Relaxed structures from a DFT study of C on Ga's site at the As core of the 90° Shockley partial in GaAs (F-43m)

They can include metastable forms and reference structures, such as a clean host or a free molecule. Learned potentials proposed many of the starting structures, and made any amorphous part.

The defect in the dipole's cell (As288CGa287, charge -2, net moment 1 μB), relaxed in r2SCAN:
576
Lattice="19.6274 -19.6999 0.0151 21.968 19.6999 -0.0305 0 0 16.0337" pbc="T T T"
As 20.439 -16.826 0.042
Ga 22.725 -15.998 0.031
As 15.68 -13.535 0.033
As 22.627 -13.538 0.018
Ga 17.997 -12.712 0.028
As 10.981 -10.267 0.033
As 17.968 -10.249 0.017
Ga 13.311 -9.423 0.01
Ga 20.287 -9.432 0.009
As 20.324 -6.971 0.003
Ga 29.517 -6.222 -0.005
Ga 8.594 -6.123 0.027
Ga 15.7 -6.139 0.004
As 8.502 -3.665 0.03
Ga 3.807 -2.874 0.037
As 18.529 -0.415 -0.007
As 38.181 -0.419 0.032
As 35.456 2.82 0.034
Ga 30.617 3.577 0.047
Ga 37.754 3.702 0.024
Ga 16.641 3.766 -0.009
As 30.611 6.075 0.018
As 16.706 6.203 -0.006
As 23.582 6.164 -0.012
Ga 32.947 6.935 0.017
Ga 19.001 7.009 -0.01
Ga 25.919 6.968 -0.008
As 25.947 9.431 -0.002
As 19.015 9.456 0
Ga 14.428 10.206 0.005
Ga 28.277 10.247 0.01
Ga 21.317 10.272 -0.004
As 14.401 12.638 0.038
As 21.273 12.723 0.005
As 28.245 12.715 0.003
Ga 16.663 13.531 0.013
Ga 23.578 13.542 0.002
As 23.468 15.995 0.007
Ga 18.831 16.829 0.017
As 36.194 -3.725 0.052
C 31.722 -3.124 0.086
As 3.477 -0.42 0.108
Ga 1.145 0.415 0.069
Ga 7.914 0.392 0.069
Ga 35.824 0.35 0.12
Ga 13.888 0.623 0.268
As 32.319 -1.165 0.38
Ga 11.646 0.61 1.306
As 32.705 -3.765 1.833
As 26.222 -3.724 1.94
As 12.24 -3.571 1.858
Ga 28.541 -2.925 1.946
As 28.77 -0.483 1.881
Ga 24.333 0.425 1.909
As 10.973 2.932 1.898
Ga 8.701 7.006 1.942
Ga 19.281 -15.992 2.045
As 19.172 -13.534 2.029
As 26.045 -13.511 1.992
Ga 14.467 -12.758 2.037
Ga 21.474 -12.717 2.019
As 14.465 -10.269 2.021
As 21.439 -10.259 2.01
As 28.3 -10.264 1.979
Ga 30.611 -9.524 1.988
Ga 9.819 -9.4 2.038
Ga 16.797 -9.434 2.023
Ga 23.74 -9.432 2.003
As 30.589 -7.105 1.987
As 16.839 -6.963 2.022
As 23.77 -6.979 1.994
As 9.827 -6.905 2.026
Ga 26.075 -6.174 1.982
Ga 32.837 -6.226 2.005
Ga 12.176 -6.054 1.951
Ga 19.175 -6.147 2.009
As 5.023 -3.677 2.048
As 19.31 -3.686 2.009
Ga 21.651 -2.852 1.986
Ga 14.683 -2.807 1.979
Ga 35.011 -2.785 1.982
As 21.972 -0.403 1.97
Ga 17.496 0.422 2.023
Ga 39.29 0.419 2.029
As 31.752 2.618 2.03
As 4.241 2.867 2.02
As 17.714 2.881 1.996
As 24.639 2.873 1.968
Ga 34.18 3.52 2.035
Ga 6.493 3.748 1.971
Ga 20.018 3.711 1.993
Ga 27.021 3.651 1.97
Ga 13.214 3.824 1.965
As 34.105 6.042 2.015
As 27.095 6.126 1.987
As 13.271 6.242 1.993
As 20.123 6.168 1.996
Ga 29.451 6.919 2.026
Ga 15.572 7.001 2.002
Ga 22.436 6.992 1.995
As 15.575 9.437 2.012
As 22.467 9.449 2.003
As 29.466 9.414 2.013
Ga 17.862 10.269 2.004
Ga 24.786 10.269 2.003
As 17.815 12.715 2.013
As 24.756 12.729 2.01
Ga 20.105 13.54 2.008
Ga 27.077 13.561 2.013
As 19.988 15.987 2.016
Ga 22.272 16.818 2.01
As 21.982 19.275 2.018
As 16.983 -16.821 2.053
Ga 7.344 -2.799 2.079
As 15.21 -0.396 2.057
As 34.629 -0.394 2.099
Ga 31.141 0.147 2.136
Ga 4.665 0.418 2.094
As 7.046 -0.343 2.218
As 11.757 -0.362 3.636
Ga 11.191 -2.752 3.92
As 25.358 -0.427 3.944
Ga 27.67 0.376 3.866
Ga 9.861 3.802 3.928
As 9.848 6.234 3.938
Ga 22.728 -16.002 4.041
As 15.69 -13.534 4.038
As 22.617 -13.548 4.025
Ga 18.004 -12.713 4.031
Ga 24.907 -12.726 4.011
As 10.981 -10.276 4.035
As 17.975 -10.253 4.022
As 24.861 -10.279 4.005
Ga 27.155 -9.482 3.989
Ga 13.302 -9.396 4.016
Ga 20.291 -9.436 4.013
As 27.151 -7.05 3.988
As 20.329 -6.977 4.006
As 13.322 -6.902 3.991
Ga 29.459 -6.337 3.987
Ga 15.678 -6.109 4.024
Ga 22.643 -6.148 3.995
Ga 8.672 -6.01 4.038
As 29.45 -3.929 3.961
As 22.786 -3.695 3.976
As 36.139 -3.715 3.992
As 15.779 -3.64 4.029
As 8.698 -3.501 4.046
Ga 31.658 -3.023 4.044
Ga 3.776 -2.883 4.042
Ga 25.114 -2.878 3.95
Ga 18.162 -2.842 4.01
As 3.452 -0.426 4.043
Ga 1.131 0.414 4.038
Ga 14.055 0.399 4.045
Ga 20.866 0.429 4.005
Ga 35.915 0.393 3.973
As 28.165 2.801 3.985
As 35.456 2.842 4.046
As 14.287 2.875 3.954
As 21.153 2.881 3.991
As 7.578 2.995 4
Ga 30.618 3.508 4.034
Ga 16.579 3.698 3.996
Ga 23.491 3.703 3.979
Ga 37.758 3.706 4.02
As 30.615 6.029 4.031
As 16.677 6.155 4.005
As 23.596 6.166 3.991
Ga 32.946 6.922 4.013
Ga 12.139 7.023 3.995
Ga 18.976 6.983 4
Ga 25.933 6.979 3.988
As 12.126 9.448 3.997
As 18.998 9.437 4.007
As 25.969 9.451 4.001
Ga 14.416 10.265 3.996
Ga 21.301 10.262 4.007
Ga 28.305 10.287 4.01
As 14.38 12.709 4
As 21.257 12.715 4.015
As 28.305 12.774 4.01
Ga 16.661 13.548 4.009
Ga 23.562 13.533 4.012
As 23.445 15.986 4.017
Ga 18.799 16.826 4.003
As 20.439 -16.828 4.05
As 18.518 -0.396 4.066
As 38.242 -0.417 4.055
Ga 8.079 0.606 4.303
As 31.202 -0.635 4.549
Ga 10.316 0.601 5.335
As 28.916 -0.626 5.702
Ga 28.438 -3.015 5.947
As 10.946 2.926 5.909
As 19.165 -13.539 6.041
As 26.044 -13.508 6.029
Ga 14.508 -12.709 6.038
Ga 21.468 -12.724 6.031
As 21.43 -10.266 6.021
As 28.305 -10.262 5.992
As 14.485 -10.237 6.018
Ga 30.605 -9.475 6.014
Ga 9.82 -9.406 6.036
Ga 16.814 -9.424 6.024
Ga 23.73 -9.442 6.007
As 30.6 -7.051 6.013
As 16.854 -6.962 6.013
As 23.753 -6.992 6.002
As 9.827 -6.911 6.038
Ga 26.058 -6.198 5.993
Ga 32.888 -6.243 6.047
Ga 12.173 -6.056 6.015
Ga 19.187 -6.148 6.009
As 26.136 -3.753 5.98
As 32.844 -3.823 6.04
As 4.992 -3.707 6.038
As 19.325 -3.692 5.997
As 12.23 -3.567 6.012
Ga 21.666 -2.862 5.985
Ga 35.063 -2.885 6.029
Ga 7.3 -2.818 6.03
As 21.98 -0.413 5.996
As 34.853 -0.429 6.002
Ga 24.299 0.431 5.963
As 4.235 2.872 6.034
As 17.693 2.879 6.006
As 24.629 2.877 5.984
Ga 13.235 3.722 5.967
Ga 20.013 3.7 5.994
Ga 26.998 3.681 5.966
Ga 34.258 3.675 6.048
Ga 6.498 3.751 6.029
As 27.086 6.145 5.994
As 34.157 6.144 6.027
As 13.258 6.172 5.984
As 20.118 6.162 6.003
Ga 29.444 6.929 6.013
Ga 8.707 7.001 5.959
Ga 15.545 7.001 5.999
Ga 22.434 6.981 5.997
As 22.461 9.44 6.009
As 29.464 9.419 6.012
As 15.551 9.451 6.007
Ga 17.849 10.265 6.007
Ga 24.781 10.254 6.006
As 17.802 12.711 6.012
As 24.742 12.713 6.013
Ga 20.093 13.545 6.018
Ga 27.062 13.538 6.009
As 19.966 15.993 6.016
Ga 22.26 16.822 6.021
As 22.034 19.286 6.044
As 16.971 -16.824 6.064
Ga 19.273 -15.998 6.056
Ga 14.643 -2.778 6.058
As 6.757 -0.406 6.107
Ga 4.477 0.407 6.08
Ga 17.323 0.431 6.065
Ga 39.329 0.423 6.054
As 31.923 2.8 6.081
As 14.931 -0.326 6.196
Ga 32.544 0.402 6.3
As 10.204 -0.389 7.643
Ga 27.89 0.4 7.817
Ga 10.814 -2.778 7.92
As 25.49 -0.422 7.902
As 28.197 2.841 7.947
Ga 9.874 3.772 7.928
Ga 22.723 -16.002 8.05
As 15.679 -13.538 8.05
As 22.622 -13.543 8.036
Ga 17.996 -12.715 8.046
Ga 24.902 -12.686 8.02
As 10.982 -10.26 8.049
As 17.967 -10.251 8.034
As 24.869 -10.244 8.013
Ga 13.314 -9.42 8.026
Ga 20.285 -9.434 8.026
Ga 27.171 -9.449 7.996
As 20.321 -6.974 8.02
As 27.182 -7.008 7.999
As 13.355 -6.944 7.998
Ga 22.638 -6.151 8.009
Ga 29.482 -6.225 8.01
Ga 8.594 -6.124 8.043
Ga 15.703 -6.138 8.021
As 29.525 -3.788 7.987
As 8.502 -3.666 8.046
As 15.839 -3.681 8.011
As 22.764 -3.692 8.001
As 36.176 -3.743 8.047
Ga 18.202 -2.863 8.011
Ga 25.084 -2.862 7.981
As 18.534 -0.416 8.008
As 38.21 -0.425 8.046
Ga 20.854 0.427 7.985
As 7.633 2.876 8.009
As 21.144 2.878 7.999
As 14.362 3.007 8.003
Ga 30.616 3.592 8.045
Ga 23.482 3.704 7.989
Ga 37.749 3.697 8.043
Ga 16.637 3.779 8.007
As 30.612 6.085 8.026
As 9.841 6.206 7.958
As 16.699 6.221 8.009
As 23.586 6.161 8.003
Ga 32.949 6.945 8.029
Ga 12.137 6.99 7.984
Ga 18.996 7.018 8.007
Ga 25.922 6.965 8.004
As 12.129 9.419 7.989
As 25.948 9.428 8.013
As 19.003 9.466 8.017
Ga 14.417 10.247 8.025
Ga 28.28 10.24 8.021
Ga 21.307 10.277 8.013
As 21.259 12.729 8.024
As 28.247 12.71 8.017
Ga 16.66 13.522 8.022
Ga 23.568 13.543 8.021
As 23.447 15.995 8.028
Ga 18.813 16.816 8.034
As 20.437 -16.83 8.063
Ga 31.808 -2.997 8.126
Ga 3.793 -2.876 8.057
As 3.479 -0.421 8.133
Ga 35.87 0.347 8.068
Ga 1.15 0.412 8.1
Ga 7.914 0.393 8.087
As 35.445 2.814 8.053
As 14.38 12.684 8.057
Ga 13.889 0.625 8.284
As 32.305 -0.652 8.492
Ga 11.647 0.612 9.322
As 12.242 -3.57 9.874
As 28.726 -0.475 9.901
Ga 24.327 0.422 9.923
As 10.974 2.934 9.914
As 19.168 -13.537 10.047
As 26.047 -13.509 10.009
Ga 21.471 -12.72 10.037
As 14.466 -10.266 10.039
As 21.434 -10.262 10.028
As 28.303 -10.259 9.996
Ga 30.612 -9.501 10.003
Ga 16.798 -9.434 10.04
Ga 23.734 -9.436 10.021
As 30.603 -7.079 10.001
As 16.84 -6.963 10.04
As 23.761 -6.983 10.013
As 9.828 -6.904 10.043
Ga 26.065 -6.176 10
Ga 12.177 -6.054 9.968
Ga 19.177 -6.149 10.027
As 19.316 -3.687 10.03
As 26.16 -3.722 9.991
Ga 21.659 -2.855 10.012
Ga 28.462 -2.929 9.981
Ga 14.687 -2.807 9.994
As 34.658 -0.51 9.995
As 21.969 -0.405 9.987
Ga 17.498 0.423 10.036
As 4.244 2.867 10.037
As 17.715 2.884 10.007
As 24.642 2.869 9.984
Ga 6.495 3.75 9.988
Ga 20.02 3.713 10.006
Ga 27.024 3.652 9.984
Ga 13.215 3.827 9.981
As 27.095 6.126 10.002
As 34.103 6.057 10.031
As 13.271 6.245 10.008
As 20.123 6.171 10.009
Ga 29.45 6.92 10.042
Ga 8.703 7.011 9.96
Ga 15.566 7.022 10.02
Ga 22.437 6.992 10.008
As 22.465 9.45 10.016
As 29.467 9.414 10.029
As 15.559 9.463 10.037
Ga 17.852 10.278 10.027
Ga 24.785 10.267 10.017
As 17.798 12.724 10.042
As 24.753 12.728 10.024
Ga 20.09 13.543 10.033
Ga 27.076 13.557 10.027
Ga 22.246 16.814 10.037
As 21.97 19.273 10.045
As 16.978 -16.825 10.073
Ga 19.278 -15.994 10.064
Ga 14.468 -12.754 10.054
Ga 9.819 -9.399 10.055
Ga 32.874 -6.24 10.107
As 5.02 -3.68 10.062
Ga 35.082 -2.905 10.078
Ga 7.342 -2.8 10.095
As 15.212 -0.396 10.072
Ga 4.667 0.418 10.116
Ga 39.277 0.415 10.06
As 31.715 2.743 10.1
Ga 34.174 3.543 10.052
As 19.952 15.989 10.054
As 32.836 -3.821 10.213
As 7.047 -0.343 10.237
Ga 31.01 0.354 10.253
As 11.758 -0.361 11.651
Ga 11.192 -2.752 11.935
Ga 27.634 0.389 11.885
Ga 9.861 3.8 11.945
As 22.617 -13.549 12.042
Ga 17.997 -12.719 12.05
Ga 24.906 -12.727 12.027
As 17.971 -10.258 12.04
As 24.86 -10.28 12.021
Ga 27.154 -9.482 12.004
Ga 13.302 -9.395 12.034
Ga 20.288 -9.439 12.033
As 27.148 -7.051 12.004
As 20.327 -6.98 12.026
As 13.322 -6.902 12.008
Ga 29.455 -6.339 11.998
Ga 22.641 -6.15 12.018
Ga 15.678 -6.109 12.041
As 29.45 -3.931 11.971
As 22.783 -3.696 12.017
As 15.779 -3.64 12.046
Ga 25.11 -2.878 12.013
Ga 18.162 -2.842 12.027
As 25.334 -0.424 11.971
Ga 20.865 0.429 12.023
Ga 35.798 0.387 12.007
As 28.153 2.811 12.013
As 14.288 2.874 11.968
As 21.153 2.881 12.005
As 7.579 2.994 12.016
Ga 16.58 3.697 12.007
Ga 23.491 3.703 11.993
Ga 37.748 3.695 12.038
As 9.848 6.232 11.955
As 16.678 6.154 12.013
As 23.597 6.166 12.005
Ga 32.944 6.927 12.038
Ga 12.139 7.02 12.01
Ga 18.977 6.984 12.015
Ga 25.934 6.979 12.005
As 12.126 9.445 12.01
As 18.998 9.438 12.023
As 25.97 9.451 12.016
Ga 21.301 10.262 12.022
Ga 28.305 10.287 12.026
As 21.256 12.715 12.031
As 28.306 12.774 12.025
Ga 23.562 13.532 12.028
As 23.444 15.985 12.031
As 20.44 -16.829 12.066
Ga 22.729 -16.002 12.057
As 15.68 -13.544 12.055
As 10.981 -10.273 12.054
Ga 8.672 -6.01 12.054
As 36.124 -3.721 12.135
As 8.699 -3.501 12.06
Ga 3.776 -2.884 12.055
As 3.449 -0.427 12.061
As 18.517 -0.396 12.081
As 38.162 -0.42 12.055
Ga 1.125 0.413 12.06
Ga 14.056 0.399 12.06
As 35.431 2.84 12.058
Ga 30.593 3.563 12.117
As 30.603 6.065 12.073
Ga 14.417 10.255 12.055
As 14.379 12.696 12.102
Ga 16.655 13.541 12.059
Ga 18.782 16.825 12.072
Ga 31.646 -3.034 12.252
Ga 8.081 0.605 12.32
As 31.161 -0.626 12.562
Ga 10.318 0.6 13.352
As 28.897 -0.617 13.711
As 10.947 2.924 13.926
As 26.042 -13.51 14.045
Ga 21.469 -12.722 14.048
As 21.433 -10.263 14.039
As 28.302 -10.268 14.008
As 14.479 -10.245 14.036
Ga 30.604 -9.499 14.028
Ga 16.809 -9.429 14.041
Ga 23.735 -9.439 14.025
As 30.583 -7.077 14.026
As 16.851 -6.966 14.031
As 23.761 -6.986 14.022
Ga 26.069 -6.193 14.013
Ga 12.173 -6.056 14.032
Ga 19.183 -6.149 14.028
As 4.997 -3.707 14.049
As 19.317 -3.692 14.019
As 26.196 -3.748 14.031
As 12.228 -3.566 14.028
Ga 28.521 -3.017 13.991
Ga 21.655 -2.86 14.013
Ga 7.303 -2.818 14.044
As 21.973 -0.412 14.018
Ga 24.29 0.439 13.992
As 4.236 2.871 14.049
As 17.694 2.877 14.018
As 24.62 2.882 14.006
Ga 6.498 3.749 14.045
Ga 13.236 3.718 13.983
Ga 20.012 3.698 14.009
Ga 26.987 3.686 13.993
As 27.082 6.15 14.017
As 34.145 6.122 14.045
As 13.259 6.166 13.998
As 20.119 6.159 14.016
Ga 8.706 6.996 13.976
Ga 15.553 6.975 14.018
Ga 22.435 6.98 14.012
As 15.569 9.417 14.033
As 22.464 9.438 14.022
As 29.46 9.431 14.038
Ga 17.857 10.259 14.031
Ga 24.783 10.253 14.022
As 17.813 12.707 14.046
As 24.747 12.712 14.027
Ga 20.102 13.542 14.04
Ga 27.064 13.538 14.024
As 19.99 15.993 14.048
Ga 22.276 16.826 14.04
As 16.969 -16.823 14.078
Ga 19.273 -15.999 14.069
As 19.164 -13.539 14.057
Ga 14.497 -12.721 14.057
Ga 9.82 -9.406 14.057
As 9.827 -6.91 14.056
Ga 32.846 -6.239 14.14
Ga 14.64 -2.778 14.073
As 6.759 -0.407 14.122
As 34.781 -0.406 14.064
Ga 4.479 0.407 14.094
Ga 17.322 0.43 14.08
Ga 39.281 0.42 14.061
As 31.897 2.744 14.133
Ga 34.226 3.643 14.079
Ga 29.436 6.946 14.052
As 22.005 19.287 14.052
Ga 34.973 -2.847 14.169
As 14.93 -0.326 14.212
As 32.693 -3.781 14.397
Ga 32.422 0.291 14.397
As 10.204 -0.39 15.66
Ga 27.899 0.403 15.849
Ga 10.813 -2.778 15.937
As 25.496 -0.418 15.921
Ga 9.874 3.768 15.945
Ga 24.907 -12.679 16.036
As 24.881 -10.234 16.03
Ga 27.185 -9.435 16.012
As 27.204 -6.985 16.016
As 13.352 -6.946 16.015
Ga 22.641 -6.148 16.026
As 29.77 -3.763 16.018
As 15.831 -3.681 16.028
As 22.773 -3.688 16.018
Ga 18.191 -2.862 16.028
Ga 25.096 -2.859 16.001
Ga 20.85 0.43 16.006
As 28.193 2.843 15.969
As 7.632 2.874 16.025
As 21.139 2.88 16.018
As 14.362 3.005 16.02
Ga 23.475 3.708 16.01
As 9.841 6.202 15.975
Ga 12.138 6.979 16
As 12.131 9.407 16.005
